Relaxed structures from a DFT study of NiCp2 adsorbed on amorphous Al2O3 with 7.2 OH per nm²

They can include metastable forms and reference structures, such as a clean host or a free molecule. Learned potentials proposed many of the starting structures, and made any amorphous part.

A slab (Al36C10H24NiO61, net moment 2 μB), relaxed in r2SCAN+rVV10 with the first 52 atoms held:
132
Lattice="10.3634 0 0 -0.0736 10.699 0 0 0 33" pbc="T T F"
H 0.559 4.656 5
H 9.607 0.713 5.199
H 5.632 10.403 5.731
O 0.467 5.129 5.829
O 9.748 10.666 5.761
H 9.216 6.821 6.071
O 5.081 10.394 6.52
H 5.85 3.325 6.611
H 1.074 0.032 6.696
O 8.667 6.339 6.703
O 9.895 2.857 6.856
O 7.309 9.059 6.923
O 7.394 1.112 7.008
O 5.21 2.731 7.013
O 2.407 3.369 7.13
Al 9.449 4.684 7.081
Al 1.776 5.05 7.104
O 2.843 6.349 7.106
Al 8.641 10.293 7.097
O 1.708 0.529 7.281
Al 1.059 2.227 7.485
Al 5.694 1.061 7.626
O 7.882 4.029 7.639
O 9.609 8.793 7.656
Al 5.698 9.097 7.78
Al 8.473 2.212 7.85
Al 8.071 7.673 7.858
O 3.776 9.044 8.201
Al 3.864 3.176 8.336
O 0.419 4.942 8.326
O 9.387 0.712 8.424
Al 3.141 7.388 8.432
O 4.031 1.361 8.509
O 6.329 7.542 8.528
Al 2.936 10.63 8.5
O 5.972 10.427 8.972
Al 6.879 4.149 9.114
O 0.801 2.328 9.245
O 5.134 4.168 9.174
Al 10.305 8.272 9.16
O 1.593 7.613 9.329
O 9.011 7.104 9.36
O 7.605 2.534 9.503
O 2.728 4.054 9.619
Al 0.226 0.58 9.739
O 4.096 6.629 9.674
Al 0.954 4.024 9.782
O 1.936 10.629 9.955
O 7.274 5.504 10.122
Al 5.875 6.843 10.183
O 9.971 9.604 10.252
Al 4.009 4.947 10.604
Al 5.888 10.122 10.642
Al 8.896 5.934 10.703
O 10.053 4.54 10.954
Al 8.018 1.816 11.085
Al 1.982 7.266 11.083
O 9.745 1.33 11.208
O 6.369 8.446 11.194
O 4.387 10.526 11.499
O 6.892 0.554 11.572
O 2.476 5.65 11.568
O 5.232 5.971 11.624
O 4.52 3.564 11.747
O 0.254 7.406 11.653
Al 2.549 10.392 11.693
Al 10.09 9.112 11.898
O 2.718 8.532 12.071
O 7.647 3.134 12.172
O 2.305 1.421 12.325
O 8.603 5.909 12.517
O 0.867 10.221 12.54
Al 0.383 1.199 12.715
Al 3.497 2.586 12.804
Al 6.017 3.335 12.757
Al 9.652 4.336 12.809
Al 7.055 8.499 12.876
Al 5.335 0.227 13.047
O 8.806 8.601 12.958
O 0.305 2.906 13.347
Al 2.262 5.355 13.309
Al 5.117 6.143 13.327
O 5.079 1.914 13.468
O 0.539 5.495 13.534
Al 9.942 7.019 13.458
H 1.245 3.246 13.641
O 2.639 3.739 13.78
O 6.482 7.137 13.812
O 6.613 9.987 13.786
O 9.373 0.925 13.917
O 6.033 4.705 13.913
O 3.479 6.576 13.885
Al 2.821 8.346 13.95
O 3.871 9.999 13.906
Al 7.633 5.614 14.101
O 0.953 8.031 14.169
O 8.642 4.114 14.356
Al 8.034 10.646 14.663
Al 9.153 2.494 14.899
O 8.845 6.719 14.945
H 3.841 10.12 14.873
H 0.749 8.454 15.013
O 7.614 1.531 15.418
H 8.572 7.567 15.354
H 2.836 1.816 15.628
H 5.142 3.203 15.723
O 2.96 8.678 15.689
O 8.525 9.389 15.761
H 6.903 1.747 16.031
H 1.286 5.073 16.118
O 10.125 2.425 16.312
H 0.57 2.922 16.434
H 2.749 8.019 16.351
C 3.466 1.944 16.495
C 4.694 2.665 16.545
H 3.735 6.154 16.473
H 8.88 9.64 16.615
C 1.829 5.141 17.052
C 3.108 5.735 17.245
C 3.176 1.474 17.803
Ni 3.247 3.649 17.796
C 5.164 2.629 17.889
H 2.303 0.907 18.086
H 6.052 3.115 18.265
C 1.378 4.653 18.308
H 0.447 4.134 18.483
C 3.439 5.625 18.624
C 4.224 1.895 18.664
H 4.351 5.971 19.085
C 2.372 4.952 19.279
H 4.288 1.707 19.725
H 2.329 4.701 20.328

A slab (Al36C10H24NiO61, net moment 2 μB), relaxed in r2SCAN+rVV10 with the first 52 atoms held:
132
Lattice="10.3634 0 0 -0.0736 10.699 0 0 0 33" pbc="T T F"
H 0.559 4.656 5
H 9.607 0.713 5.199
H 5.632 10.403 5.731
O 0.467 5.129 5.829
O 9.748 10.666 5.761
H 9.216 6.821 6.071
O 5.081 10.394 6.52
H 5.85 3.325 6.611
H 1.074 0.032 6.696
O 8.667 6.339 6.703
O 9.895 2.857 6.856
O 7.309 9.059 6.923
O 7.394 1.112 7.008
O 5.21 2.731 7.013
O 2.407 3.369 7.13
Al 9.449 4.684 7.081
Al 1.776 5.05 7.104
O 2.843 6.349 7.106
Al 8.641 10.293 7.097
O 1.708 0.529 7.281
Al 1.059 2.227 7.485
Al 5.694 1.061 7.626
O 7.882 4.029 7.639
O 9.609 8.793 7.656
Al 5.698 9.097 7.78
Al 8.473 2.212 7.85
Al 8.071 7.673 7.858
O 3.776 9.044 8.201
Al 3.864 3.176 8.336
O 0.419 4.942 8.326
O 9.387 0.712 8.424
Al 3.141 7.388 8.432
O 4.031 1.361 8.509
O 6.329 7.542 8.528
Al 2.936 10.63 8.5
O 5.972 10.427 8.972
Al 6.879 4.149 9.114
O 0.801 2.328 9.245
O 5.134 4.168 9.174
Al 10.305 8.272 9.16
O 1.593 7.613 9.329
O 9.011 7.104 9.36
O 7.605 2.534 9.503
O 2.728 4.054 9.619
Al 0.226 0.58 9.739
O 4.096 6.629 9.674
Al 0.954 4.024 9.782
O 1.936 10.629 9.955
O 7.274 5.504 10.122
Al 5.875 6.843 10.183
O 9.971 9.604 10.252
Al 4.009 4.947 10.604
Al 5.888 10.122 10.642
Al 8.896 5.934 10.703
O 10.053 4.54 10.954
Al 8.018 1.816 11.085
Al 1.981 7.266 11.083
O 9.745 1.331 11.208
O 6.369 8.446 11.193
O 4.386 10.526 11.498
O 6.892 0.554 11.572
O 2.475 5.651 11.568
O 5.232 5.971 11.624
O 4.519 3.564 11.747
O 0.252 7.406 11.653
Al 2.548 10.392 11.693
Al 10.089 9.112 11.898
O 2.717 8.532 12.07
O 7.646 3.134 12.172
O 2.303 1.422 12.324
O 8.602 5.909 12.517
O 0.866 10.221 12.54
Al 0.382 1.199 12.715
Al 3.496 2.586 12.803
Al 6.016 3.335 12.757
Al 9.652 4.335 12.81
Al 7.054 8.498 12.875
Al 5.333 0.226 13.047
O 8.805 8.602 12.958
O 0.304 2.905 13.35
Al 2.261 5.355 13.308
Al 5.116 6.142 13.327
O 5.077 1.913 13.468
O 0.538 5.495 13.533
Al 9.941 7.019 13.458
H 1.245 3.246 13.643
O 2.638 3.739 13.778
O 6.481 7.136 13.812
O 6.609 9.985 13.784
O 9.369 0.925 13.915
O 6.032 4.705 13.914
O 3.478 6.577 13.884
Al 2.819 8.346 13.95
O 3.865 10.002 13.904
Al 7.631 5.614 14.101
O 0.951 8.031 14.169
O 8.641 4.114 14.356
Al 8.03 10.645 14.66
Al 9.147 2.492 14.898
O 8.844 6.719 14.945
H 3.832 10.126 14.871
H 0.746 8.454 15.012
O 7.604 1.531 15.41
H 8.57 7.566 15.354
H 2.772 1.811 15.615
H 5.084 3.189 15.723
O 2.958 8.682 15.688
O 8.522 9.391 15.76
H 6.897 1.744 16.027
H 1.22 5.076 16.097
O 10.11 2.415 16.316
H 0.554 2.911 16.448
H 2.739 8.027 16.352
C 3.396 1.941 16.486
C 4.627 2.656 16.543
H 3.674 6.147 16.452
H 8.879 9.643 16.613
C 1.762 5.145 17.031
C 3.043 5.734 17.226
C 3.094 1.477 17.794
Ni 3.174 3.651 17.783
C 5.086 2.623 17.891
H 2.216 0.915 18.072
H 5.973 3.107 18.272
C 1.306 4.664 18.289
H 0.373 4.15 18.463
C 3.37 5.628 18.606
C 4.137 1.897 18.661
H 4.283 5.972 19.068
C 2.299 4.962 19.261
H 4.192 1.712 19.723
H 2.252 4.716 20.31

A slab (Al36C10H24NiO61, net moment 2 μB), relaxed in r2SCAN+rVV10 with the first 52 atoms held:
132
Lattice="10.3634 0 0 -0.0736 10.699 0 0 0 33" pbc="T T F"
H 0.559 4.656 5
H 9.607 0.713 5.199
H 5.632 10.403 5.731
O 0.467 5.129 5.829
O 9.748 10.666 5.761
H 9.216 6.821 6.071
O 5.081 10.394 6.52
H 5.85 3.325 6.611
H 1.074 0.032 6.696
O 8.667 6.339 6.703
O 9.895 2.857 6.856
O 7.309 9.059 6.923
O 7.394 1.112 7.008
O 5.21 2.731 7.013
O 2.407 3.369 7.13
Al 9.449 4.684 7.081
Al 1.776 5.05 7.104
O 2.843 6.349 7.106
Al 8.641 10.293 7.097
O 1.708 0.529 7.281
Al 1.059 2.227 7.485
Al 5.694 1.061 7.626
O 7.882 4.029 7.639
O 9.609 8.793 7.656
Al 5.698 9.097 7.78
Al 8.473 2.212 7.85
Al 8.071 7.673 7.858
O 3.776 9.044 8.201
Al 3.864 3.176 8.336
O 0.419 4.942 8.326
O 9.387 0.712 8.424
Al 3.141 7.388 8.432
O 4.031 1.361 8.509
O 6.329 7.542 8.528
Al 2.936 10.63 8.5
O 5.972 10.427 8.972
Al 6.879 4.149 9.114
O 0.801 2.328 9.245
O 5.134 4.168 9.174
Al 10.305 8.272 9.16
O 1.593 7.613 9.329
O 9.011 7.104 9.36
O 7.605 2.534 9.503
O 2.728 4.054 9.619
Al 0.226 0.58 9.739
O 4.096 6.629 9.674
Al 0.954 4.024 9.782
O 1.936 10.629 9.955
O 7.274 5.504 10.122
Al 5.875 6.843 10.183
O 9.971 9.604 10.252
Al 4.009 4.947 10.604
Al 5.89 10.121 10.642
Al 8.893 5.934 10.701
O 10.052 4.545 10.951
Al 8.018 1.816 11.087
Al 1.986 7.269 11.083
O 9.745 1.327 11.21
O 6.373 8.447 11.192
O 4.389 10.525 11.503
O 6.897 0.55 11.572
O 2.474 5.65 11.565
O 5.233 5.973 11.621
O 0.262 7.416 11.659
Al 2.551 10.393 11.691
O 4.513 3.572 11.769
Al 10.091 9.119 11.897
O 2.731 8.53 12.071
O 7.643 3.128 12.178
O 2.311 1.421 12.335
O 8.606 5.921 12.512
O 0.874 10.222 12.534
Al 0.391 1.2 12.714
Al 3.498 2.585 12.832
Al 6.017 3.332 12.777
Al 9.658 4.349 12.806
Al 7.06 8.502 12.873
Al 5.339 0.225 13.048
O 8.812 8.609 12.961
O 0.3 2.912 13.329
Al 2.26 5.353 13.303
Al 5.125 6.139 13.325
O 5.082 1.907 13.476
O 0.541 5.504 13.532
Al 9.951 7.031 13.457
H 1.238 3.248 13.643
O 2.623 3.739 13.795
O 6.485 7.142 13.809
O 6.616 9.987 13.784
O 9.398 0.917 13.929
O 6.042 4.712 13.916
O 3.485 6.561 13.883
Al 2.842 8.333 13.946
O 3.877 9.979 13.916
Al 7.637 5.623 14.097
O 0.971 8.041 14.172
O 8.65 4.129 14.35
Al 8.033 10.655 14.661
Al 9.15 2.502 14.878
O 8.85 6.732 14.944
H 3.893 10.123 14.878
H 0.789 8.415 15.043
H 8.568 7.581 15.345
O 7.616 1.549 15.385
O 2.994 8.584 15.71
H 2.638 1.51 15.778
O 8.501 9.403 15.776
H 6.905 1.773 16.001
H 3.92 3.849 16.013
C 3.557 1.675 16.325
O 10.16 2.469 16.275
H 2.912 7.817 16.276
H 0.425 3.173 16.434
C 4.221 2.922 16.473
H 8.903 9.657 16.607
C 4.277 0.695 17.065
H 3.927 10.353 17.16
C 5.35 2.72 17.314
H 6.039 3.482 17.649
C 5.385 1.341 17.68
H 6.102 0.879 18.343
Ni 3.516 2.246 18.39
H 0.676 1.776 18.594
H 1.492 4.325 18.627
C 1.498 2.162 19.178
C 1.94 3.513 19.179
C 2.372 1.419 20.017
C 3.086 3.605 20.014
H 2.317 0.359 20.211
H 3.661 4.497 20.21
C 3.353 2.31 20.534
H 4.165 2.048 21.196

A slab (Al36C10H24NiO61, net moment 2 μB), relaxed in r2SCAN+rVV10 with the first 52 atoms held:
132
Lattice="10.3634 0 0 -0.0736 10.699 0 0 0 33" pbc="T T F"
H 0.559 4.656 5
H 9.607 0.713 5.199
H 5.632 10.403 5.731
O 0.467 5.129 5.829
O 9.748 10.666 5.761
H 9.216 6.821 6.071
O 5.081 10.394 6.52
H 5.85 3.325 6.611
H 1.074 0.032 6.696
O 8.667 6.339 6.703
O 9.895 2.857 6.856
O 7.309 9.059 6.923
O 7.394 1.112 7.008
O 5.21 2.731 7.013
O 2.407 3.369 7.13
Al 9.449 4.684 7.081
Al 1.776 5.05 7.104
O 2.843 6.349 7.106
Al 8.641 10.293 7.097
O 1.708 0.529 7.281
Al 1.059 2.227 7.485
Al 5.694 1.061 7.626
O 7.882 4.029 7.639
O 9.609 8.793 7.656
Al 5.698 9.097 7.78
Al 8.473 2.212 7.85
Al 8.071 7.673 7.858
O 3.776 9.044 8.201
Al 3.864 3.176 8.336
O 0.419 4.942 8.326
O 9.387 0.712 8.424
Al 3.141 7.388 8.432
O 4.031 1.361 8.509
O 6.329 7.542 8.528
Al 2.936 10.63 8.5
O 5.972 10.427 8.972
Al 6.879 4.149 9.114
O 0.801 2.328 9.245
O 5.134 4.168 9.174
Al 10.305 8.272 9.16
O 1.593 7.613 9.329
O 9.011 7.104 9.36
O 7.605 2.534 9.503
O 2.728 4.054 9.619
Al 0.226 0.58 9.739
O 4.096 6.629 9.674
Al 0.954 4.024 9.782
O 1.936 10.629 9.955
O 7.274 5.504 10.122
Al 5.875 6.843 10.183
O 9.971 9.604 10.252
Al 4.009 4.947 10.604
Al 5.89 10.121 10.642
Al 8.893 5.934 10.7
O 10.052 4.546 10.95
Al 8.017 1.816 11.087
Al 1.986 7.269 11.083
O 9.745 1.327 11.21
O 6.373 8.447 11.192
O 4.389 10.524 11.503
O 6.896 0.55 11.572
O 2.473 5.65 11.565
O 5.233 5.973 11.621
O 0.262 7.416 11.659
Al 2.551 10.393 11.691
O 4.512 3.572 11.77
Al 10.091 9.119 11.897
O 2.73 8.531 12.072
O 7.641 3.128 12.178
O 2.312 1.421 12.335
O 8.606 5.921 12.512
O 0.874 10.222 12.533
Al 0.391 1.201 12.713
Al 3.498 2.585 12.834
Al 6.016 3.333 12.777
Al 9.658 4.35 12.805
Al 7.06 8.502 12.873
Al 5.339 0.225 13.048
O 8.811 8.61 12.961
O 0.3 2.913 13.326
Al 2.26 5.352 13.304
Al 5.124 6.14 13.324
O 5.082 1.907 13.477
O 0.54 5.505 13.532
Al 9.95 7.031 13.458
H 1.236 3.249 13.641
O 2.624 3.74 13.796
O 6.484 7.142 13.809
O 6.616 9.987 13.785
O 9.398 0.918 13.93
O 6.041 4.713 13.916
O 3.485 6.561 13.882
Al 2.841 8.333 13.946
O 3.876 9.979 13.917
Al 7.636 5.623 14.096
O 0.97 8.042 14.172
O 8.649 4.129 14.348
Al 8.034 10.653 14.661
Al 9.147 2.503 14.877
O 8.849 6.732 14.944
H 3.891 10.129 14.878
H 0.787 8.415 15.043
H 8.568 7.581 15.345
O 7.617 1.547 15.389
O 2.993 8.579 15.711
H 2.613 1.575 15.771
O 8.503 9.401 15.775
H 6.901 1.772 15.999
H 3.97 3.869 16.039
C 3.535 1.703 16.321
O 10.163 2.483 16.269
H 2.91 7.808 16.272
H 0.409 3.205 16.423
C 4.239 2.926 16.487
H 8.895 9.655 16.611
C 4.221 0.691 17.052
H 3.839 10.357 17.132
C 5.359 2.677 17.328
C 5.347 1.293 17.677
H 6.069 3.413 17.677
H 6.047 0.799 18.334
Ni 3.507 2.247 18.394
H 0.643 1.929 18.563
H 1.602 4.428 18.673
C 1.48 2.253 19.165
C 1.997 3.576 19.207
C 2.303 1.439 19.989
C 3.139 3.58 20.054
H 2.185 0.379 20.151
H 3.761 4.433 20.279
C 3.328 2.258 20.539
H 4.117 1.931 21.198
